Relaxed surfaces of Rb2Zn2HgGeTe6 (C2/c)

Miller indices refer to the conventional cell with roughly a = 12.1 Å, b = 12.2 Å, c = 23.0 Å, beta = 97.9°. A slab's termination, or an adsorbate's site, needn't be the most stable one. Unless it was free, the lattice is the bulk crystal's, which may come from another functional.

A (001) slab (4 Ge, 4 Hg, 8 Rb, 24 Te and 8 Zn atoms), relaxed in r2SCAN+rVV10:
48
Lattice="8.5874 0 0 -0.0487 8.5873 0 0 0 36.3599" pbc="T T F"
Te 8.513 1.173 7.877
Te 0.209 5.608 7.878
Rb 4.656 1.239 8.707
Rb 4.095 5.548 8.712
Zn 0.071 3.39 9.441
Ge 0.047 7.684 9.416
Te 2.323 3.24 10.75
Te 6.419 3.543 10.768
Te 6.435 7.575 10.868
Te 2.256 7.802 10.852
Hg 2.052 5.384 12.448
Zn 2.137 1.341 12.488
Hg 6.69 1.402 12.473
Zn 6.609 5.449 12.5
Te 4.277 1.17 14.098
Te 4.452 5.618 14.091
Te 0.222 1.116 14.202
Te 8.537 5.682 14.196
Zn 0.081 3.401 15.403
Ge 4.367 3.396 15.476
Rb 2.211 7.485 16.42
Rb 6.487 7.883 16.388
Te 6.46 3.241 16.997
Te 2.281 3.588 17.013
Te -0.016 7.326 19.347
Te 4.392 7.674 19.363
Rb 0.054 3.429 19.939
Rb 4.365 3.031 19.971
Ge 6.485 7.518 20.883
Zn 2.184 7.514 20.957
Te 2.091 1.211 22.158
Te 2.315 5.232 22.164
Te 6.624 1.157 22.262
Te 6.4 5.296 22.269
Hg 4.212 0.925 23.887
Zn 0.177 0.986 23.872
Hg 0.213 5.53 23.911
Zn 4.244 5.465 23.86
Te 0.009 3.112 25.508
Te 4.417 3.339 25.492
Te 4.433 7.372 25.592
Te 8.53 7.674 25.61
Ge 2.218 3.23 26.944
Zn 2.194 7.524 26.919
Rb 6.757 5.366 27.648
Rb 6.246 1.088 27.653
Te 2.388 1.154 28.483
Te 2.056 5.306 28.481

A (110) slab (8 Ge, 8 Hg, 16 Rb, 48 Te and 16 Zn atoms), relaxed in r2SCAN+rVV10:
96
Lattice="8.5874 0 0 -2.3138 22.9186 0 0 0 33.8948" pbc="T T F"
Te 5.357 20.165 7.909
Te 0.883 20.074 8.207
Hg 3.302 18.544 8.605
Zn -1.298 18.648 8.6
Rb 5.016 10.369 9.254
Te 1.321 10.967 9.345
Te -1.035 16.247 9.406
Te 2.922 16.146 9.78
Zn 5.304 15.392 10.26
Zn 5.242 20.888 10.449
Ge 0.954 20.977 10.643
Te 7.559 7.989 10.861
Te 3.071 22.429 11.002
Te -1.179 22.386 11.125
Te 3.314 7.844 11.163
Rb 7.535 2.43 11.29
Ge 1.171 9.331 11.274
Rb 3.234 2.351 11.357
Rb 0.757 13.67 11.581
Te 5.456 13.238 11.726
Hg -1.301 17.491 11.96
Zn 3.145 17.552 12.028
Te 5.133 19.177 12.401
Te 1.012 19.126 12.491
Te 1.116 4.642 12.955
Te 5.326 4.674 13.07
Zn 3.13 6.273 13.239
Hg 7.64 6.563 13.225
Rb 5.633 9.906 13.42
Te 0.945 10.633 13.569
Ge 5.213 14.422 14.024
Te 2.971 15.772 13.992
Te -1.124 15.763 14.221
Rb 3.067 21.328 14.834
Rb -1.242 21.361 14.754
Te 7.465 1.448 14.866
Te 3.264 1.459 15.028
Zn 1.059 3.117 15.036
Ge 5.369 3 15.065
Te 3.366 7.717 15.385
Zn 1.083 8.923 15.61
Te 7.398 7.674 15.738
Te 5.005 12.66 15.872
Rb 1.126 13.244 16.005
Te 5.293 18.894 16.431
Zn -1.335 17.218 16.521
Te 0.828 18.81 16.467
Hg 3.204 17.117 16.612
Hg 3.07 5.801 17.283
Te 5.446 4.108 17.428
Zn 7.608 5.701 17.374
Te 0.98 4.025 17.464
Rb 5.147 9.674 17.89
Te 1.268 10.259 18.023
Te -1.124 15.245 18.157
Zn 5.191 13.996 18.285
Te 2.908 15.201 18.51
Ge 0.904 19.919 18.83
Zn 5.214 19.802 18.858
Te 3.01 21.46 18.867
Te -1.191 21.471 19.028
Rb 3.207 1.59 19.061
Rb 7.516 1.557 19.141
Te 7.397 7.156 19.674
Te 3.302 7.147 19.903
Ge 1.061 8.497 19.871
Te 5.329 12.286 20.326
Rb 0.641 13.013 20.475
Hg -1.367 16.356 20.67
Zn 3.144 16.646 20.656
Te 0.948 18.245 20.824
Te 5.157 18.277 20.94
Te 5.261 3.792 21.404
Te 1.141 3.742 21.494
Zn 3.129 5.367 21.867
Hg 7.575 5.428 21.935
Te 0.817 9.681 22.169
Rb 5.517 9.248 22.314
Rb 3.04 20.567 22.538
Ge 5.102 13.588 22.621
Rb -1.262 20.489 22.605
Te 2.96 15.075 22.732
Te 7.453 0.532 22.77
Te 3.203 0.489 22.893
Te -1.285 14.93 23.034
Ge 5.32 1.942 23.252
Zn 1.032 2.031 23.446
Zn 0.97 7.527 23.635
Te 3.352 6.773 24.115
Te 7.308 6.672 24.489
Te 4.953 11.952 24.55
Rb 1.258 12.549 24.641
Zn 7.572 4.271 25.295
Hg 2.971 4.375 25.29
Te 5.391 2.845 25.688
Te 0.917 2.754 25.985

A (11-2) slab (8 Ge, 8 Hg, 16 Rb, 48 Te and 16 Zn atoms), relaxed in r2SCAN+rVV10:
96
Lattice="8.5874 0 0 -2.4113 27.2084 0 0 0 29.2947" pbc="T T F"
Te 3.295 14.342 8.16
Te 1.043 10.245 8.437
Hg 7.519 11.977 8.429
Zn 3.043 11.85 8.475
Te 7.242 14.633 8.467
Zn 1.05 15.504 8.537
Te 5.19 10.364 8.71
Te 1.178 18.069 8.875
Rb 0.451 21.759 8.977
Rb 7.406 7.353 9.104
Rb 5.029 17.733 9.067
Rb 3.11 7.383 9.157
Te 5.278 21.23 9.494
Te 2.925 24.621 9.55
Te 7.527 1.363 9.7
Te -1.388 24.805 9.741
Te 3.021 1.343 9.851
Te 5.224 4.947 10.428
Te 0.998 5.044 10.618
Ge 5.069 23.54 10.563
Hg 3.006 27.134 10.814
Zn -1.546 27.2 10.809
Hg 3.051 14.286 11.038
Ge 3.109 3.586 11.122
Zn 0.972 10.496 11.148
Zn -1.11 14.269 11.118
Zn 7.405 3.446 11.167
Ge 5.281 10.463 11.445
Ge 0.988 17.963 11.472
Te -1.261 16.735 12.035
Te 0.882 12.908 12.079
Te 7.501 9.219 12.243
Te 5.357 13.019 12.19
Te 3.24 16.832 12.225
Te 3.044 9.308 12.32
Te 0.893 20.332 12.411
Rb 0.966 23.981 12.637
Rb 5.515 19.898 12.831
Te 4.79 23.348 13.182
Te -1.339 26.776 13.378
Te 2.712 26.991 13.599
Te 3.185 3.668 13.746
Te 7.301 3.748 13.75
Rb 0.943 6.614 14.107
Rb 5.271 6.75 14.081
Zn 4.959 25.809 14.149
Hg 0.83 2.092 14.317
Zn 5.33 2.21 14.363
Zn 3.062 16.534 14.931
Hg -1.025 16.652 14.978
Zn 1.022 20.144 15.146
Rb 3.121 11.994 15.214
Rb 7.45 12.131 15.187
Te 1.091 14.997 15.545
Te 5.208 15.076 15.549
Te 3.269 18.962 15.696
Te -1.267 19.177 15.917
Te 1.191 22.604 16.113
Rb 0.466 26.054 16.464
Rb 5.016 21.971 16.657
Te 5.089 25.621 16.884
Te 5.348 9.437 16.974
Te 5.152 1.912 17.07
Te 3.036 5.725 17.104
Te 0.891 9.526 17.051
Te 7.51 5.836 17.216
Te 1.066 2.009 17.259
Ge 7.404 0.781 17.823
Ge 3.111 8.281 17.85
Zn 7.42 8.248 18.147
Zn 0.987 15.298 18.128
Zn 0.915 4.475 18.176
Ge 5.283 15.158 18.173
Hg 5.341 4.458 18.257
Zn -1.06 18.753 18.486
Hg 2.975 18.819 18.481
Te -1.193 13.701 18.677
Ge 0.912 22.413 18.731
Te 3.168 13.797 18.867
Te 5.372 17.401 19.444
Te 0.866 17.382 19.594
Te -1.218 21.148 19.553
Te 3.057 21.332 19.745
Te 0.703 24.723 19.801
Rb 5.282 11.361 20.138
Rb 3.364 1.011 20.228
Rb 0.986 11.391 20.191
Rb 5.53 24.194 20.317
Te 7.215 0.676 20.42
Te 3.203 8.38 20.585
Zn 7.343 3.24 20.758
Te 1.15 4.111 20.828
Zn 5.35 6.894 20.82
Hg 0.874 6.767 20.866
Te 7.349 8.499 20.857
Te 5.098 4.402 21.135

A (10-1) slab (8 Ge, 8 Hg, 16 Rb, 48 Te and 16 Zn atoms), relaxed in r2SCAN+rVV10 with the first 36 atoms held:
96
Lattice="12.1788 0 0 0 24.4497 0 0 0 29.0947" pbc="T T F"
Te 3.883 9.223 12.419
Te 2.206 21.448 12.419
Te 10.138 9.344 12.534
Te 8.13 21.569 12.534
Zn 8.43 4.484 12.766
Zn 9.838 16.708 12.766
Ge 5.388 11.095 13.47
Ge 0.701 23.32 13.47
Te 0.804 6.201 13.596
Te 5.285 18.426 13.596
Te 6.707 6.141 13.752
Te 11.561 18.366 13.752
Te 2.294 0.781 14.199
Te 3.795 13.006 14.199
Rb 8.476 0.241 14.398
Hg 8.424 8.201 14.354
Rb 9.792 12.466 14.398
Hg 9.844 20.426 14.354
Rb 3.703 4.132 14.697
Hg 2.334 8.397 14.74
Rb 2.387 16.357 14.697
Hg 3.755 20.621 14.74
Te 9.885 3.592 14.896
Te 8.384 15.817 14.896
Te 0.617 10.456 15.343
Te 5.472 22.681 15.343
Te 6.894 10.397 15.498
Te 11.375 22.622 15.498
Ge 11.478 5.502 15.625
Ge 6.79 17.727 15.625
Zn 2.34 12.114 16.329
Zn 3.749 24.339 16.329
Te 4.049 7.253 16.561
Te 2.04 19.478 16.561
Te 9.972 7.374 16.675
Te 8.296 19.599 16.675
Te 6.461 3.864 8.026
Te 11.807 16.089 8.026
Hg 7.798 5.847 9.336
Hg 10.47 18.072 9.336
Rb 8.972 1.751 9.394
Rb 9.297 13.976 9.394
Te 3.545 1.436 9.467
Te 2.545 13.661 9.467
Te 6.61 8.286 9.583
Te 11.659 20.511 9.583
Ge 5.093 3.281 10.162
Ge 0.997 15.506 10.162
Te 10.09 5.047 10.754
Te 8.178 17.271 10.754
Te 3.682 5.314 10.985
Te 2.407 17.539 10.985
Zn 7.991 9.647 11.169
Zn 10.277 21.872 11.169
Rb 0.967 2.96 11.508
Rb 5.123 15.185 11.508
Zn 5.411 7.136 11.684
Te 7.077 12.046 11.749
Zn 0.678 19.361 11.684
Te 11.192 24.271 11.749
Rb 1.175 11.542 11.891
Rb 4.914 23.767 11.891
Te 6.74 2.472 12.124
Zn 10.952 6.968 12.149
Te 11.528 14.697 12.124
Zn 7.317 19.193 12.149
Zn 4.862 9.629 16.945
Zn 1.227 21.854 16.945
Te 5.439 1.9 16.971
Te 0.651 14.125 16.971
Rb 7.264 5.055 17.203
Rb 11.004 17.28 17.203
Te 0.987 4.551 17.346
Te 5.102 16.776 17.346
Zn 11.501 9.461 17.41
Zn 6.768 21.686 17.41
Rb 11.212 1.413 17.587
Rb 7.056 13.638 17.587
Zn 1.902 6.95 17.926
Zn 4.188 19.175 17.926
Te 9.771 11.284 18.11
Te 8.497 23.509 18.11
Te 4.001 11.551 18.341
Te 2.089 23.776 18.341
Ge 7.086 1.092 18.932
Ge 11.182 13.316 18.932
Te 0.52 8.311 19.511
Te 5.569 20.536 19.511
Te 8.634 2.937 19.628
Te 9.634 15.162 19.628
Rb 3.207 2.622 19.701
Rb 2.882 14.846 19.701
Hg 1.709 10.751 19.759
Hg 4.381 22.976 19.759
Te 5.718 0.509 21.069
Te 0.372 12.733 21.069

A (112) slab (8 Ge, 8 Hg, 16 Rb, 48 Te and 16 Zn atoms), relaxed in r2SCAN+rVV10:
96
Lattice="8.5874 0 0 -2.2164 30.0027 0 0 0 30.2446" pbc="T T F"
Te -0.927 28.651 8.145
Te 5.539 24.81 8.347
Zn 5.444 27.392 8.376
Te 3.067 28.334 8.392
Rb 0.777 25.436 8.648
Hg 5.492 0.978 8.735
Zn 1.035 1.07 8.793
Te 7.635 2.67 8.954
Te 3.164 2.525 9.213
Rb 5.393 5.393 9.94
Rb 1.08 5.455 10.149
Ge 5.325 24.568 10.929
Hg -1.178 28.287 11.02
Zn 3.244 28.28 11.071
Te 1.204 11.474 11.188
Te 5.297 11.487 11.345
Te 7.48 7.829 11.395
Rb 5.073 18.358 11.386
Te 3.292 7.721 11.546
Te 5.176 22.09 11.523
Zn 7.541 2.042 11.599
Te -0.999 15.438 11.589
Te 3.263 15.211 11.697
Te 3.077 25.709 11.663
Ge 3.274 2.056 11.917
Te -1.017 25.59 11.857
Te 1.329 18.804 12.003
Rb 1.229 22.338 12.113
Te 5.227 29.524 12.204
Ge 5.386 9.089 12.292
Zn 1.09 9.197 12.336
Te 1.137 29.41 12.295
Zn 3.13 12.698 12.454
Hg -0.896 12.774 12.468
Ge 1.158 16.369 12.727
Te 1.011 3.073 12.93
Te 5.506 3.165 12.876
Zn 5.34 21.936 14.254
Hg 3.307 25.414 14.63
Zn -1.197 25.538 14.599
Rb 5.622 15.759 14.742
Rb 3.223 5.624 14.791
Rb 7.554 5.603 14.946
Te 1.004 8.581 14.869
Te 5.463 8.664 14.882
Te 5.455 19.374 14.903
Te -0.996 23.022 14.983
Te 3.36 12.797 15.058
Te 3.06 22.787 15.187
Te 7.416 12.562 15.262
Te 0.964 16.21 15.342
Rb -1.135 29.981 15.299
Te 0.957 26.921 15.363
Te 5.415 27.004 15.375
Rb 0.798 19.826 15.503
Rb 3.196 29.96 15.453
Zn 7.616 10.046 15.646
Hg 3.112 10.17 15.614
Zn 1.08 13.648 15.99
Te 7.625 2.509 17.314
Te 3.13 2.417 17.369
Ge 5.262 19.216 17.518
Hg -1.272 22.81 17.777
Zn 3.289 22.886 17.791
Te 5.283 6.174 17.95
Zn 5.329 26.387 17.909
Te 1.193 6.06 18.041
Ge 1.034 26.495 17.953
Rb 5.191 13.246 18.131
Te 5.09 16.781 18.241
Ge 5.362 3.526 18.327
Te 7.437 9.994 18.388
Te 3.156 20.373 18.547
Zn 1.095 3.54 18.646
Te 3.343 9.875 18.581
Te 1.244 13.494 18.722
Te -1.169 20.146 18.655
Te 3.128 27.863 18.698
Te -1.06 27.755 18.849
Rb 1.347 17.226 18.859
Te 1.123 24.098 18.9
Te 5.216 24.111 19.057
Zn 3.176 7.305 19.174
Hg 7.598 7.297 19.225
Ge 1.095 11.016 19.315
Rb 7.556 0.126 20.095
Rb 3.243 0.188 20.305
Te 5.472 3.057 21.032
Te 1.001 2.912 21.29
Zn 7.601 4.512 21.451
Hg 3.144 4.604 21.509
Rb 5.643 10.148 21.597
Te 3.353 7.25 21.852
Zn 0.976 8.192 21.868
Te 0.881 10.774 21.898
Te 7.346 6.933 22.099

A (112) slab (8 Ge, 8 Hg, 16 Rb, 48 Te and 16 Zn atoms), relaxed in r2SCAN+rVV10:
96
Lattice="8.5874 0 0 -2.2164 30.0027 0 0 0 30.2446" pbc="T T F"
Te -0.94 28.634 8.163
Te 5.514 24.799 8.355
Zn 5.427 27.379 8.387
Te 3.055 28.334 8.407
Hg 5.522 0.974 8.739
Rb 0.768 25.418 8.662
Zn 1.04 1.058 8.793
Te 7.652 2.668 8.987
Te 3.173 2.518 9.183
Rb 5.407 5.409 9.913
Rb 1.118 5.458 10.146
Ge 5.295 24.561 10.939
Hg -1.201 28.269 11.039
Zn 3.235 28.281 11.087
Te 1.23 11.474 11.158
Te 5.355 11.479 11.335
Te 7.511 7.797 11.409
Rb 5.167 18.351 11.373
Te 3.321 7.724 11.544
Te 5.105 22.089 11.542
Zn 7.546 2.05 11.639
Te -0.953 15.464 11.619
Te 3.347 15.205 11.701
Te 3.055 25.716 11.676
Ge 3.277 2.03 11.878
Te -1.042 25.574 11.867
Te 1.427 18.801 12.007
Rb 1.221 22.337 12.138
Te 5.218 29.528 12.227
Ge 5.423 9.089 12.282
Zn 1.116 9.207 12.319
Te 1.121 29.402 12.307
Zn 3.17 12.673 12.412
Hg -0.841 12.775 12.464
Ge 1.236 16.352 12.704
Te 1.062 3.066 12.944
Te 5.462 3.172 12.868
Zn 5.284 21.94 14.28
Zn -1.227 25.514 14.612
Hg 3.28 25.41 14.653
Rb 3.244 5.66 14.783
Rb 5.655 15.772 14.751
Rb 7.568 5.615 14.908
Te 1.025 8.593 14.857
Te 5.499 8.674 14.878
Te 5.352 19.374 14.917
Te 3.405 12.793 15.022
Te -1.034 22.997 14.98
Te 3.015 22.792 15.222
Te 7.454 12.588 15.265
Te 1.068 16.21 15.328
Rb -1.148 29.969 15.336
Te 0.921 26.91 15.367
Te 5.395 26.991 15.387
Rb 0.764 19.812 15.493
Rb 3.176 29.925 15.462
Zn 7.646 10.07 15.632
Hg 3.14 10.174 15.591
Zn 1.136 13.644 15.964
Te 7.574 2.516 17.301
Te 3.174 2.409 17.376
Ge 5.184 19.232 17.541
Hg -1.326 22.81 17.78
Zn 3.25 22.912 17.833
Te 5.298 6.182 17.937
Zn 5.304 26.377 17.926
Te 1.202 6.056 18.017
Ge 0.997 26.496 17.963
Rb 5.199 13.247 18.107
Te 4.993 16.784 18.237
Ge 5.359 3.552 18.366
Te 7.462 10.01 18.378
Te 3.073 20.379 18.544
Zn 1.09 3.532 18.606
Te 3.364 9.869 18.568
Te -1.214 20.121 18.625
Te 1.315 13.495 18.703
Te 3.098 27.86 18.701
Te -1.092 27.787 18.835
Rb 1.253 17.234 18.872
Te 1.065 24.106 18.909
Te 5.19 24.111 19.087
Zn 3.184 7.303 19.158
Hg 7.62 7.315 19.206
Ge 1.125 11.024 19.306
Rb 7.518 0.124 20.098
Rb 3.23 0.173 20.331
Te 5.463 3.064 21.062
Te 0.984 2.913 21.257
Zn 7.596 4.524 21.452
Hg 3.114 4.608 21.506
Rb 5.652 10.166 21.582
Te 3.365 7.25 21.837
Zn 0.993 8.206 21.858
Te 0.906 10.786 21.89
Te 7.359 6.951 22.081
